Relaxed structures: bilayer AcTe2Se

The layers stand free in vacuum.

One layer alone (2 Ac, 2 Se and 4 Te atoms), relaxed in r2SCAN+rVV10:
8
Lattice="4.3783 0 0 0 4.3766 0 0 0 37.8" pbc="T T F"
Te 2.189 1.094 20.786
Te 0 3.282 20.783
Ac 0 1.094 23.563
Se 2.189 3.282 24.288
Se 0 1.094 26.73
Ac 2.189 3.282 27.453
Te 2.189 1.094 30.232
Te 0 3.282 30.232
